Relaxed structures: TaZn on amorphous SiO2

The learned potential PET-MAD made the oxide and the electrode by melting and quenching. DFT then relaxed the atoms toward forces of 0.1 eV/Å.

A periodic stack of oxide and electrode (O68Si34Ta37Zn36), relaxed in r2SCAN:
175
Lattice="10.5 0 0 0 10.5 0 0 0 26.2866" pbc="T T T"
Si 5.144 1.397 0.006
O 1.412 3.332 0.024
O 3.806 2.267 0.165
Si 1.981 7.46 0.179
O 6.169 8.101 0.247
O 1.563 5.891 0.284
O 8.067 3.435 0.51
Si 4.706 8.794 0.511
O 8.668 9.089 0.473
Si 2.543 2.777 1.021
Si 7.524 8.174 1.143
O 6.209 1.666 1.19
O 1.52 8.414 1.399
O 8.201 6.72 1.493
Si 7.576 2.386 1.696
O 1.877 1.544 1.812
O 8.677 1.22 2.021
O 3.016 3.894 2.098
O 4.46 8.911 2.107
O 7.044 8.742 2.58
O 10.227 9.567 2.843
Si 1.248 8.935 2.931
Si 8.435 6.332 3.039
O 7.218 3.12 3.114
Si 5.583 9.068 3.239
Si 9.438 0.44 3.251
Si 1.654 1.29 3.399
O 9.395 5.048 3.486
O 2.099 10.212 3.549
Si 3.267 3.787 3.704
O 5.783 0.057 3.824
O 0.095 1.43 3.805
O 7.023 6.156 3.837
O 1.66 7.629 3.806
O 4.784 3.344 3.97
O 9.33 7.333 4.021
O 2.406 2.48 4.215
O 2.958 5.25 4.341
O 8.39 0.147 4.447
Si 6.289 3.141 4.466
O 5.163 8.147 4.474
Si 9.793 5.959 4.841
Si 2.127 6.537 4.936
Si 6.885 0.314 4.997
O 6.584 1.838 5.394
Si 7.092 5.813 5.441
O 0.737 5.843 5.458
O 6.54 4.316 5.552
O 8.645 5.761 5.984
Si 5.436 8.343 6.089
O 6.657 9.631 6.146
O 2.791 7.29 6.171
O 6.305 6.903 6.345
Zn 2.354 0.824 7.206
Ta 3.296 8.728 7.483
Zn 10.325 9.03 7.77
Zn 9.276 0.738 8.185
Zn 0.701 2.468 8.183
Zn 3.172 3.059 8.208
Zn 5.378 6.405 8.45
Ta 6.561 9.594 8.437
Zn 5.56 3.666 8.465
Zn 8.841 3.539 8.684
Zn 8.853 6.808 8.786
Ta 4.318 0.516 9.051
Zn 3.174 5.41 9.255
Ta 1.021 7.412 9.53
Ta 1.443 10.204 9.511
Ta 7.212 1.537 9.72
Zn 0.543 4.6 9.75
Ta 3.911 8.226 9.936
Zn 7.057 4.969 9.951
Ta 9.069 9.324 10.235
Zn 9.964 1.78 10.336
Zn 6.801 7.482 10.342
Ta 2.121 2.288 10.66
Ta 4.915 2.459 10.82
Zn 4.941 5.667 11.222
Ta 6.253 9.978 11.202
Zn 8.628 3.723 11.296
Ta 9.475 6.427 11.331
Zn 3.482 10.488 11.567
Ta 2.05 5.959 11.763
Ta 1.281 8.555 11.898
Zn 0.297 0.52 12.161
Ta 0.504 3.607 12.484
Zn 3.411 3.814 12.5
Ta 4.606 8.106 12.502
Ta 8.079 1.347 12.577
Ta 6.415 3.768 12.759
Ta 7.038 6.756 13.021
Zn 8.983 8.95 12.983
Zn 5.218 1.258 13.254
Ta 2.355 1.618 13.526
Zn 4.485 5.643 13.759
Ta 0.028 6.742 13.886
Ta 8.869 4.32 14.132
Ta 6.551 9.662 14.14
Zn 2.636 7.284 14.195
Zn 3.523 9.765 14.381
Ta 0.807 9.565 14.544
Ta 10.158 1.785 14.587
Ta 1.835 4.575 14.717
Ta 4.399 3.171 14.947
Ta 7.169 2.086 15.098
Ta 6.593 5.102 15.431
Ta 8.149 7.529 15.394
Ta 5.106 7.822 15.441
Ta 8.805 10.179 15.802
Ta 1.886 0.998 16.139
Ta 4.847 0.681 16.252
Zn 9.797 5.64 16.467
Ta 3.815 5.701 16.454
Ta 1.294 7.584 16.461
Zn 0.385 3.4 16.723
Zn 8.344 3.622 17.065
Zn 3.045 3.184 17.25
Zn 6.556 9.237 17.2
Zn 5.74 3.343 17.302
Ta 3.314 9.242 17.271
Zn 9.713 1.481 17.54
Zn 6.418 6.629 17.526
Zn 7.175 1.14 17.7
Zn 9.382 7.929 17.711
Zn 0.501 9.807 17.664
Zn 1.533 5.298 17.799
O 3.27 9.599 19.832
O 3.086 1.976 20.182
O 4.406 4.445 20.281
O 7.615 0.346 20.385
O 4.84 7.197 20.391
O 9.621 8.913 20.543
Si 2.737 0.475 20.698
O 1.146 0.241 20.8
Si 4.364 8.724 20.757
O 5.544 2.176 20.897
O 5.409 9.958 20.935
Si 4.128 2.984 20.971
Si 6.288 0.802 21.228
Si 4.696 5.761 21.22
Si 8.354 9.689 21.267
Si 0.148 9.739 21.56
O 7.295 8.678 21.979
O 3.4 0.485 22.206
O 6.004 5.353 22.154
O 3.414 5.84 22.232
O 3.667 8.485 22.206
O 9.385 10.492 22.288
O 3.567 3.288 22.484
O 6.898 1.007 22.73
O 0.888 8.854 22.678
Si 3.794 9.75 23.215
Si 3.333 4.662 23.363
Si 6.63 8.593 23.484
O 5.35 9.63 23.733
Si 6.032 5.584 23.803
O 5.965 7.191 23.846
Si 7.236 1.611 24.193
O 8.205 2.906 24.151
O 1.938 4.728 24.179
O 4.639 4.905 24.336
O 7.977 8.756 24.348
Si 1.136 9.156 24.255
O 2.63 9.825 24.347
O 7.287 5.145 24.749
O 5.803 1.893 24.894
O 10.389 9.974 24.897
O 1.207 7.793 25.08
O 8.03 0.634 25.207
Si 8.398 4.055 25.298
O 9.921 4.677 25.283
Si 8.828 9.749 25.29
Si 1.044 4.704 25.559
O 3.568 7.796 26.22
O 4.742 10.321 26.26

A periodic stack of oxide and electrode (O68Si34Ta37Zn36), relaxed in r2SCAN:
175
Lattice="10.5 0 0 0 10.5 0 0 0 27.3604" pbc="T T T"
O 4.282 0.33 0.177
O 2.014 6.188 0.151
O 3.372 3.916 0.635
O 5.942 8.885 0.924
Si 7.348 8.116 1.063
O 0.225 7.918 1.21
O 8.497 9.191 1.405
Si 4.926 10.041 1.409
Si 1.164 6.627 1.469
O 0.276 5.31 1.834
O 2.3 1.715 1.882
O 0.17 10.49 2.005
Si 3.135 3.125 2.055
Si 9.948 9.043 2.099
O 3.673 9.24 2.06
O 7.226 6.972 2.235
O 5.712 0.635 2.3
Si 0.924 1.267 2.658
O 0.042 2.657 2.691
O 2.144 7.117 2.676
O 4.507 2.845 2.833
O 2.223 4.066 3.002
Si 0.603 4.175 2.957
O 4.695 6.922 2.959
Si 3.454 7.975 3.045
Si 6.184 7.307 3.432
Si 5.364 1.645 3.52
O 9.729 8.504 3.616
O 6.32 8.946 3.735
O 1.284 0.748 4.155
O 6.642 2.325 4.227
O 0.094 4.777 4.328
O 3.411 8.651 4.514
O 4.466 0.756 4.556
O 6.464 6.987 5.025
O 8.06 4.527 5.063
Si 9.571 8.365 5.232
Si 6.594 8.626 5.338
Si 4 9.924 5.35
Si 7.453 3.025 5.476
Si 9.522 5.129 5.468
O 9.608 6.772 5.639
Si 1.163 0.212 5.675
O 8.822 2.14 5.736
O 8.118 8.951 5.765
O 0.23 9.366 5.82
O 5.358 9.348 6.142
O 2.682 10.362 6.218
O 0.63 1.448 6.593
O 10.062 4.22 6.749
O 6.579 3.067 6.8
Si 9.864 2.516 6.957
Zn 7.294 3.008 8.55
Zn 3.784 2.354 8.73
Zn 1.08 7.485 8.815
Zn 1.515 0.497 8.921
Zn 0.028 5.223 9.027
Zn 3.31 8.309 9.031
Zn 1.438 3.048 9.238
Zn 9.235 7.403 9.159
Zn 9.556 2.279 9.282
Zn 5.415 9.687 9.418
Zn 9.928 9.712 9.393
Zn 5.418 6.665 9.612
Zn 5.435 4.173 9.741
Ta 2.851 5.518 9.76
Zn 5.776 1.586 10.151
Zn 7.209 8.222 10.167
Zn 7.959 0.306 10.357
Ta 7.91 5.464 10.405
Ta 3.426 0.493 10.697
Ta 1.43 9.064 11.108
Ta 3.245 3.273 11.259
Ta 0.242 1.083 11.446
Ta 7.786 2.984 11.36
Ta 0.17 3.927 11.448
Ta 0.153 6.565 11.61
Ta 3.971 8.062 11.568
Ta 9.155 8.794 12.064
Ta 5.871 9.884 12.165
Ta 5.673 5.029 12.287
Ta 2.652 5.734 12.417
Zn 6.835 7.375 12.574
Ta 5.013 2.079 12.837
Ta 8.642 5.269 13.046
Ta 8.016 0.734 13.061
Ta 3.005 10.423 13.318
Ta 1.896 2.589 13.46
Zn 1.801 8.046 13.56
Zn 9.73 2.659 13.767
Ta 0.1 10.356 13.925
Ta 7.079 3.219 14.183
Ta 0.75 4.866 14.294
Ta 4.62 7.896 14.274
Ta 4.16 4.547 14.425
Ta 9.904 7.253 14.668
Ta 7.731 8.938 14.709
Ta 5.723 0.335 14.837
Ta 6.794 6.032 15.105
Zn 3.585 1.77 15.257
Zn 2.368 6.705 15.552
Ta 8.419 1.28 15.773
Ta 0.908 1.703 15.922
Ta 2.775 9.492 15.863
Ta 8.969 4.281 16.044
Ta 5.582 3.258 16.399
Ta 2.562 4.063 16.444
Ta 10.157 9.454 16.411
Zn 5.55 8.846 16.662
Ta 4.668 6.244 16.829
Zn 0.454 5.769 17.031
Ta 8.597 7.08 17.06
Zn 5.882 0.847 17.524
Zn 7.751 9.653 17.567
Zn 3.449 1.657 17.656
Zn 6.941 5.112 17.859
Zn 7.704 2.73 18.024
Zn 0.456 3.319 18.035
Zn 1.07 7.948 18.011
Zn 9.718 1.016 18.07
Zn 1.643 10.485 18.065
Zn 3.587 8.38 18.269
Zn 2.523 5.989 18.434
Zn 4.38 4.162 18.52
Zn 6.43 7.521 18.56
O 0.727 3.306 20.144
O 3.033 2.28 21.001
O 6.615 5.829 21.138
O 5.515 1.031 21.15
Si 1.444 2.229 21.238
O 0.911 0.705 21.298
O 9.106 4.394 21.301
O 0.644 8.436 21.34
Si 0.209 4.281 21.414
O 5.179 3.688 21.636
Si 4.497 2.24 21.666
O 0.81 5.767 21.689
Si 8.08 5.537 21.853
O 8.969 6.882 21.943
Si 0.071 7.144 22.157
Si 0.799 9.842 22.184
Si 5.846 4.974 22.351
O 0.901 3.209 22.452
Si 5.474 0.376 22.668
O 4.752 9.431 22.775
O 7.301 4.823 23.139
O 2.131 9.71 23.095
O 9.926 9.864 23.078
O 4.42 1.577 23.169
O 4.731 5.608 23.3
O 6.853 0.44 23.503
O 0.229 7.521 23.755
Si 3.489 9.182 23.797
O 3.397 7.622 24.205
Si 9.782 8.758 24.295
O 8.338 8.059 24.506
O 0.547 1.669 24.63
Si 4.434 6.455 24.658
Si 6.969 0.559 25.136
O 5.838 7.146 25.104
O 3.813 10.018 25.123
O 8.446 1.13 25.52
O 5.68 1.411 25.645
Si 7.112 8.021 25.575
O 10.204 9.679 25.58
Si 10.048 0.821 25.663
O 3.78 5.466 25.77
O 6.737 9.585 25.755
O 2.974 1.843 25.887
Si 1.43 2.308 25.899
Si 4.196 0.804 26.024
O 1.556 3.922 26.106
Si 2.692 4.868 26.846
O 0.36 1.524 26.935
O 7.631 7.424 26.985

A periodic stack of oxide and electrode (O68Si34Ta37Zn36), relaxed in r2SCAN:
175
Lattice="10.5 0 0 0 10.5 0 0 0 27.4816" pbc="T T T"
O 1.154 8.146 0.057
Si 1.774 9.625 0.061
O 0.951 2.239 0.236
Si 3.299 5.343 0.181
Si 0.601 6.715 0.534
O 1.778 5.611 0.695
O 6.696 8.216 1.236
O 4.051 4.398 1.291
Si 4.083 2.755 1.374
O 1.523 10.472 1.431
Si 1.321 1.581 1.683
O 10.275 7.023 1.865
O 2.723 2.26 2.12
O 5.306 2.071 2.164
O 7.173 0.141 2.336
Si 7.058 9.02 2.593
O 0.158 1.847 2.788
Si 6.402 1.357 3.118
O 8.489 8.478 3.199
Si 9.716 7.4 3.313
O 5.729 8.753 3.523
O 7.297 2.606 3.647
O 9.114 6.035 3.926
O 3.399 10.417 4.099
O 0.531 7.764 4.239
Si 0.061 2.28 4.361
O 5.843 0.588 4.451
O 0.189 3.905 4.467
Si 4.877 9.761 4.481
O 1.342 1.558 5.017
O 4.929 4.832 5.021
O 3.909 2.259 5.111
Si 9.719 5.067 5.056
Si 2.853 1.034 5.182
O 9.164 1.915 5.166
Si 7.793 2.873 5.182
O 2.559 6.031 5.291
Si 1.321 7.083 5.517
O 8.394 4.325 5.635
Si 4.869 3.361 5.795
O 4.542 8.98 5.856
O 6.394 2.801 6.059
Si 3.87 5.504 6.126
O 0.108 6.036 6.073
O 1.933 8.29 6.392
O 2.856 0.285 6.639
O 3.883 4.026 6.956
Si 3.263 9.152 6.968
O 4.269 6.566 7.25
Zn 5.578 7.811 8.071
Zn 8.012 7.366 8.205
Zn 10.261 5.758 8.319
Zn 0.915 3.462 8.445
Zn 7.715 4.792 8.517
Zn 9.19 9.53 8.525
Zn 2.685 1.081 8.752
Zn 9.629 1.534 8.773
Zn 3.914 5.985 9.214
Zn 4.015 9.435 9.22
Zn 1.03 9.586 9.509
Zn 3.254 3.409 9.609
Zn 5.665 3.865 9.728
Ta 6.791 9.423 9.863
Zn 7.42 1.888 10.017
Ta 9.455 3.87 10.314
Ta 9.64 7.435 10.259
Ta 4.835 1.235 10.512
Ta 6.722 6.444 10.52
Ta 1.322 5.212 10.554
Zn 2.537 7.685 10.648
Ta 1.03 2.064 10.654
Ta 9.491 10.47 11.101
Ta 2.663 10.4 11.48
Ta 4.064 5.311 11.716
Zn 6.91 3.89 11.883
Ta 4.942 8.591 11.905
Zn 3.262 2.721 12.142
Ta 6.818 0.307 12.191
Ta 0.494 8.659 12.216
Ta 7.93 8.303 12.333
Ta 9.196 5.765 12.48
Ta 8.887 2.222 12.636
Ta 0.745 3.781 12.932
Ta 1.672 6.506 13.112
Zn 0.698 0.738 13.191
Ta 6.3 6.131 13.178
Zn 4.523 0.707 13.328
Zn 4.094 7.144 14.103
Ta 5.263 3.344 14.209
Ta 2.682 9.361 14.228
Ta 8.956 10.117 14.243
Zn 3.055 4.835 14.541
Ta 8.059 4.182 14.592
Ta 6.065 9.005 14.616
Ta 7.038 1.351 14.736
Ta 2.409 2.203 14.668
Zn 10.481 7.944 14.775
Zn 8.158 7.002 14.938
Ta 10.095 2.221 15.159
Ta 0.212 5.079 15.291
Ta 5.63 5.659 15.825
Ta 4.317 0.917 15.955
Ta 2.21 7.099 16.036
Ta 1.118 10.167 16.219
Zn 8.957 8.975 16.729
Ta 4.281 8.784 16.835
Ta 6.721 2.934 16.865
Ta 3.775 3.693 16.851
Zn 6.824 7.682 17.144
Ta 6.592 10.429 17.071
Zn 8.09 5.527 17.156
Zn 9.146 0.968 17.254
Ta 1.402 2.192 17.268
Zn 10.291 6.923 17.319
Zn 9.506 3.628 17.385
Zn 1.475 4.953 17.724
Zn 3.784 6.258 17.98
Zn 2.882 0.136 18.248
Zn 1.975 8.26 18.337
Zn 5.843 4.89 18.429
Zn 4.903 1.694 18.537
Zn 3.434 3.697 19.375
O 8.333 1.299 20.412
O 0.204 2.58 20.583
O 0.396 10.421 20.894
Si 9.898 1.213 20.997
O 0.946 7.766 21.029
O 1.408 4.996 21.219
Si 0.618 3.638 21.732
Si 1.426 6.479 21.937
Si 0.662 9.152 21.893
O 6.806 10.333 21.941
Si 7.724 1.179 21.972
O 9.291 1.226 22.528
O 2.888 6.849 22.549
O 9.814 4.161 22.57
O 9.784 8.976 22.724
O 1.515 2.781 22.792
O 4.707 8.761 22.845
O 2.001 9.276 22.853
O 6.901 2.196 22.965
O 0.345 6.448 23.15
Si 6.063 9.578 23.187
Si 3.226 8.262 23.315
O 7.269 8.61 23.74
Si 10.174 5.139 23.826
Si 8.847 8.976 24.03
O 5.605 0.278 24.198
Si 6.202 1.79 24.395
Si 1.327 2.916 24.402
O 0.89 4.458 24.672
O 8.884 5.472 24.729
O 8.838 10.433 24.712
O 5.134 2.904 24.856
O 3.25 8.028 24.93
O 0.153 2.058 25.092
O 2.662 2.39 25.104
O 9.458 7.963 25.118
O 7.19 1.669 25.674
Si 3.903 3.023 25.9
Si 8.973 6.628 25.875
Si 8.175 0.464 26.086
O 5.511 8.403 26.221
O 3.483 4.545 26.255
O 1.092 10.475 26.35
Si 3.948 8.131 26.402
Si 0.268 1.357 26.534
O 7.597 6.952 26.633
O 7.586 9.692 26.848
O 10.09 6.137 26.911
O 9.282 1.071 27.074
Si 6.84 8.303 27.116
O 3.34 9.395 27.221
O 4.16 2.243 27.302
O 3.884 6.809 27.342

A periodic stack of oxide and electrode (O68Si34Ta37Zn36), relaxed in r2SCAN:
175
Lattice="10.5 0 0 0 10.5 0 0 0 26.6267" pbc="T T T"
Si 7.518 4.185 0.136
O 3.652 8.943 0.149
O 6.255 5.184 0.23
O 0.151 2.832 0.607
O 8.859 4.848 0.741
Si 4.767 5.585 0.72
O 8.525 9.275 0.877
O 2.72 2.348 1.047
O 7.272 2.835 0.992
O 0.887 5.298 1.21
Si 10.202 4.2 1.35
O 4.715 6.982 1.559
Si 3.609 8.177 1.597
O 4.221 4.415 1.676
O 2.138 7.554 1.817
O 5.089 1.919 2.002
Si 3.813 2.913 2.075
O 9.995 7.358 2.072
Si 0.926 6.591 2.193
Si 9.299 8.808 2.204
Si 6.59 2.378 2.378
O 10.497 9.797 2.627
O 3.858 9.211 2.806
O 10 3.946 2.945
O 7.485 1.235 3.104
O 6.438 3.62 3.447
O 8.149 8.89 3.351
O 1.209 1.375 3.474
O 3.247 2.978 3.584
O 1.066 5.957 3.691
O 7.422 6.368 3.657
Si 0.383 0.083 3.979
Si 0.203 4.679 4.222
Si 7.2 7.913 4.176
Si 4.442 9.421 4.305
O 5.714 8.401 4.397
O 4.919 0.453 4.486
Si 2.053 2.346 4.452
Si 8.107 1.185 4.622
O 9.537 0.546 4.714
Si 6.731 3.48 5.038
O 1.123 3.587 4.983
O 8.164 2.722 5.147
Si 8.06 5.921 5.113
O 1.136 9.752 5.118
O 9.518 5.287 5.152
O 7.932 7.501 5.648
O 3.469 9.198 5.56
O 7.143 0.41 5.671
O 2.518 1.413 5.705
O 5.614 2.6 5.785
O 6.962 4.913 5.775
Si 5.597 0.955 5.89
Si 2.277 10.135 6.307
Zn 9.12 8.533 7.053
O 4.983 0.467 7.259
Zn 2.069 2.146 7.53
Zn 1.137 7.791 7.532
Zn 7.313 4.348 8.152
Zn 9.702 6.361 8.261
Zn 1.757 5.392 8.381
Zn 3.931 3.659 8.48
Zn 8.137 0.06 8.594
Zn 5.252 5.979 8.607
Zn 5.007 9.463 8.709
Zn 10.232 1.486 8.757
Zn 9.909 4.029 8.759
Zn 7.381 8.194 8.938
Zn 5.319 1.558 9.055
Ta 1.859 10.346 9.131
Ta 2.82 7.766 9.548
Ta 10.013 8.759 9.47
Zn 7.954 2.382 9.706
Ta 1.656 3.047 9.857
Ta 7.937 5.827 10.277
Ta 5.842 3.982 10.399
Ta 3.412 5.214 10.626
Ta 5.546 7.597 10.617
Ta 6.699 0.131 10.899
Ta 0.593 6.202 10.867
Ta 3.933 9.922 11.191
Ta 9.473 0.56 11.33
Ta 3.818 2.421 11.323
Zn 9.894 3.293 11.273
Ta 1.255 8.94 11.647
Ta 8.772 8.158 11.93
Ta 1.644 1.137 12.209
Ta 7.328 2.926 12.445
Ta 3.414 7.115 12.498
Ta 6.505 6.043 12.626
Ta 1.595 4.218 12.674
Ta 9.248 5.316 12.875
Zn 5.898 8.778 12.957
Ta 5.14 0.977 13.31
Ta 7.866 0.139 13.499
Ta 4.789 3.982 13.57
Ta 0.686 7.084 13.645
Ta 0.005 9.886 13.912
Ta 9.689 2.449 13.999
Ta 3.214 9.532 13.99
Ta 2.446 2.417 14.434
Ta 8.272 7.656 14.66
Zn 2.785 5.341 14.792
Ta 5.062 6.922 14.875
Ta 7.502 4.83 14.96
Ta 6.746 2.211 15.318
Ta 0.123 4.794 15.326
Ta 6.238 9.686 15.483
Zn 2.33 7.65 15.682
Zn 1.639 0.071 15.947
Ta 4.248 1.16 16.029
Ta 8.994 0.352 16.061
Zn 5.125 4.431 16.238
Zn 10.47 8.245 16.289
Zn 0.601 2.222 16.568
Zn 8.792 3.201 16.733
Zn 2.618 3.807 16.892
Zn 6.583 6.928 16.926
Zn 4.223 8.844 16.88
Zn 9.017 6.057 17.008
Zn 3.757 6.297 17.324
Zn 8.159 8.787 17.44
Zn 1.195 6.037 17.462
Zn 6.789 0.803 17.601
Zn 4.847 2.642 18.004
Zn 1.957 8.45 18.149
Zn 0.179 10.322 18.082
Zn 2.89 0.401 18.27
O 5.081 4.009 19.683
O 7.637 3.355 20.594
O 2.76 2.408 20.725
O 10.482 3.459 20.676
Si 3.859 3.665 20.808
Si 6.248 4.161 20.909
O 2.584 4.72 20.965
O 9.224 1.252 21.24
Si 1.529 3.45 21.231
O 0.136 9.381 21.245
Si 9.054 2.867 21.292
O 6.589 5.697 21.299
O 8.699 7.27 21.422
O 5.072 3.595 21.954
Si 9.934 0.115 22.129
Si 9.762 8.271 22.11
Si 7.465 6.638 22.291
O 1.335 3.215 22.816
O 8.817 3.267 22.833
O 8.946 9.517 22.862
O 6.672 7.87 22.994
O 0.138 7.407 23.168
O 0.356 0.775 23.291
O 8.059 5.718 23.476
O 2.389 5.334 23.777
Si 8.762 4.367 24.009
Si 1.321 4.168 24.104
Si 6.339 8.702 24.346
O 4.975 9.651 24.307
O 10.3 4.653 24.415
O 3.345 7.665 24.394
Si 0.4 7.815 24.727
O 1.174 9.237 24.72
Si 0.579 0.225 24.812
Si 2.737 6.314 25.001
O 7.442 9.6 25.061
O 7.865 3.807 25.224
Si 4.284 8.573 25.334
O 1.922 3.541 25.447
O 5.696 7.714 25.499
O 9.482 8.006 25.468
O 9.678 0.185 25.609
O 1.277 6.764 25.57
O 1.573 1.071 25.724
Si 8.768 9.394 25.92
O 3.72 5.712 26.113
Si 1.581 2.439 26.566

A periodic stack of oxide and electrode (O68Si34Ta37Zn36), relaxed in r2SCAN:
175
Lattice="10.5 0 0 0 10.5 0 0 0 27.3496" pbc="T T T"
Si 0.961 6.469 0.031
O 1.598 2.206 0.244
O 7.522 10.268 0.439
Si 0.659 3.538 0.48
O 4.901 8.493 0.55
O 1.138 10.135 0.721
O 1.173 5.035 0.776
O 0.529 7.578 1.131
Si 5.844 5.527 1.244
O 7.12 6.603 1.395
O 4.371 6.163 1.493
O 10.163 3.231 1.731
Si 4.226 7.764 1.823
Si 1.24 8.891 1.764
Si 7.633 0.04 2.005
O 2.756 8.393 2.068
O 9.147 0.564 2.312
O 6.373 1.04 2.305
O 6.404 4.695 2.57
Si 7.569 5.864 2.81
O 9.073 5.302 2.931
O 7.411 9.233 2.939
O 0.504 9.387 3.131
Si 9.778 3.869 3.174
O 5.058 7.948 3.185
Si 10.224 0.272 3.512
O 0.897 1.425 3.719
Si 5.835 1.135 3.826
Si 6.464 8.329 3.891
O 8.815 2.926 4.036
O 7.321 6.899 4.015
O 4.629 2.187 4.127
O 0.654 4.04 4.107
O 5.209 10.22 4.364
O 7.087 1.395 4.747
O 9.361 0.325 4.882
Si 1.036 2.592 4.857
Si 8.62 1.794 5.26
O 2.515 2.775 5.514
O 6.383 8.598 5.502
Si 3.991 2.053 5.621
O 10.336 2.365 5.942
Zn 0.735 5.582 6.016
Si 5.089 9.777 6.025
O 3.721 0.538 6.154
Zn 2.973 6.784 6.201
Zn 7.556 7.37 6.536
O 5.179 2.591 6.673
O 8.009 2.077 6.792
Zn 10.007 8.096 7.035
O 6.091 0.158 7.094
Zn 1.782 9.073 7.215
Si 6.503 1.737 7.431
Zn 6.681 5.227 7.359
Zn 9.271 5.69 7.591
Zn 4.096 8.375 7.683
Zn 0 2.627 7.885
Zn 4.224 5.553 8.024
Zn 2.054 4.065 8.076
Zn 3.011 0.559 8.236
Ta 1.419 6.636 8.304
Zn 8.226 8.683 8.524
Zn 4.142 2.814 8.748
Ta 0.069 10.349 8.775
Zn 6.197 7.317 8.851
Zn 8.136 3.986 8.96
Ta 5.482 9.917 9.505
Zn 8.017 0.337 9.622
Zn 5.834 4.627 9.697
Zn 6.493 2.207 9.841
Zn 3.954 7.335 9.88
Ta 1.576 2.03 10.009
Zn 9.365 2.235 10.014
Ta 0.169 4.79 10.054
Zn 8.229 6.23 10.128
Ta 2.111 9.512 10.218
Zn 10.189 7.886 10.314
Ta 3.116 4.608 10.522
Zn 1.919 6.921 10.939
Ta 4.113 1.275 11.007
Ta 7.468 8.715 11.149
Ta 9.995 0.075 11.489
Ta 5.905 6.504 11.608
Ta 8.043 3.879 12.024
Ta 4.149 9.123 12.027
Ta 0.13 2.914 12.238
Ta 5.352 3.54 12.244
Ta 6.761 0.714 12.281
Ta 2.793 3.307 12.832
Ta 8.739 6.74 12.758
Ta 1.969 0.473 12.866
Ta 0.766 5.479 12.851
Ta 0.89 8.313 12.873
Ta 3.683 6.198 13.125
Zn 8.714 9.266 13.684
Ta 6.027 8.553 13.83
Ta 9.188 1.519 13.96
Ta 4.526 0.982 14.073
Ta 6.603 5.534 14.102
Ta 6.789 2.713 14.555
Ta 2.991 8.755 14.604
Ta 9.2 4.423 14.758
Ta 1.318 2.473 14.883
Zn 0.423 10.005 14.959
Ta 4.302 3.997 15.053
Ta 10.066 7.186 15.201
Ta 1.87 5.601 15.311
Ta 7.278 0.171 15.56
Zn 4.651 6.759 15.691
Ta 7.376 7.569 15.918
Ta 2.789 0.514 16.205
Ta 5.013 9.546 16.339
Zn 6.617 4.63 16.576
Zn 5.191 1.878 16.697
Zn 1.553 8.26 16.734
Zn 10.332 1.141 16.787
Zn 8.313 2.564 16.75
Zn 9.258 9.291 16.931
Zn 0.223 3.735 16.965
Zn 2.804 3.197 17.081
Zn 9.039 5.694 17.214
O 9.119 4.85 19.88
O 1.063 3.383 20.281
O 1.01 6.12 20.266
Si 0.168 4.729 20.519
O 2.264 0.939 21.285
O 2.248 8.578 21.324
Si 8.517 5.113 21.441
Si 1.344 2.305 21.508
Si 1.687 7.011 21.501
O 9.384 9.129 21.621
O 10.358 1.562 21.662
O 8.402 6.712 21.655
O 7.184 4.376 21.976
O 9.983 4.624 22.045
O 2.836 5.962 22
Si 2.14 10.027 22.15
Si 9.834 0.098 22.24
Si 9.422 7.705 22.447
O 0.454 7.183 22.517
O 2.11 3.339 22.603
O 4.625 4.119 22.817
O 8.43 0.45 22.925
Si 3.081 4.652 22.963
O 0.711 10.104 22.96
Si 6.19 3.841 23.179
O 6.542 2.26 23.42
O 3.175 10.161 23.388
Si 7.821 1.451 24.009
O 8.977 7.619 24
O 9.028 2.475 24.415
O 2.841 5.369 24.435
O 6.514 4.587 24.564
O 2.264 8.128 24.655
Si 2.707 9.704 24.884
O 7.527 0.563 25.325
Si 2.993 6.778 25.256
O 4.554 7.163 25.498
O 1.643 0.223 25.602
Si 9.067 7.267 25.581
O 6.474 8.799 25.829
O 4.006 9.731 25.834
Si 9.297 2.672 25.998
Si 7.121 4.761 26.048
O 7.962 6.143 25.981
O 10.444 6.607 26.128
O 8.953 8.761 26.236
Si 4.98 8.525 26.289
Si 7.675 9.762 26.291
O 10.449 3.729 26.372
O 7.936 3.415 26.522
O 9.898 1.254 26.624
O 2.428 6.7 26.763
Si 0.962 0.809 26.971
O 5.915 4.858 27.135
